Crystal record: Tl2CdSe2 (Pbam)

Tl2CdSe2 was modelled from Tl2HgSe2 (Pbam; itself a constructed crystal) by replacing Hg by Cd.

We optimised the atoms and lattice with plane-wave r2SCAN in VASP, keeping the symmetry. For comparison we relaxed it with the hybrid HSE06 (VASP), PBEsol (VASP) and the machine-learned potential PET-MAD-S 1.6.

Computing times, on virtual CPUs of a shared Intel Xeon server
Method | k-points | One run
r2SCAN (VASP) | 4×2×6 | 4.6 min on 2 CPUs
PBEsol (VASP) | 4×2×6 | 2.5 min on 1 CPU
HSE06 (VASP) | 2×1×3 | 5 min on 2 CPUs
PET-MAD-S 1.6 | n/a | under 1 s on 1 CPU
One run is the wall time to compute the 10-atom cell from scratch, at fixed geometry with those k-points, plus any analysis of its bands, orbitals and charges, which differs between methods. Semilocal runs correct the energies, forces and stresses of HSE06 (VASP) for a coarse k-mesh, and a single run's time leaves them out.

Spin-orbit coupling is left out of the properties listed below, though the crystal holds Tl. The HSE06 k-mesh is coarse, which can put its gap about 0.1 eV off.

data_Tl2CdSe2
_symmetry_space_group_name_H-M 'Pbam'
_symmetry_Int_Tables_number 55
_cell_length_a 6.293
_cell_length_b 11.728
_cell_length_c 4.168
_cell_angle_alpha 90
_cell_angle_beta 90
_cell_angle_gamma 90
loop_
_atom_site_label
_atom_site_fract_x
_atom_site_fract_y
_atom_site_fract_z
Se1 0.2495 0.1633 0.5
Cd1 0 0 0.5
Tl1 0.1117 0.361 0

Band gap (eV): r2SCAN gives 0.62, HSE06 gives 1.31, PBEsol gives 0.00
Formation energy (eV/atom): r2SCAN gives −0.395, HSE06 gives −0.366, PBEsol gives −0.250, PET-MAD-S 1.6 gives −0.428
Volume per atom (Å³): r2SCAN gives 30.76, HSE06 gives 32.96, PBEsol gives 28.16, PET-MAD-S 1.6 gives 30.43
Bulk modulus (GPa): r2SCAN gives 15, PBEsol gives 17
Harmonic-mean electron mass (m_e): r2SCAN gives 0.306
Harmonic-mean hole mass (m_e): r2SCAN gives 0.95
Shear modulus (GPa): r2SCAN gives 5, PBEsol gives 8
Debye temperature from elasticity (K): r2SCAN gives 91, PBEsol gives 106

In r2SCAN the valence edge is mainly Se p and Tl s; the conduction edge is mainly Tl p and Cd p.

At 0 K, PBEsol finds no imaginary vibration at the zone centre, though HSE06 finds a vibration that is very soft or unstable.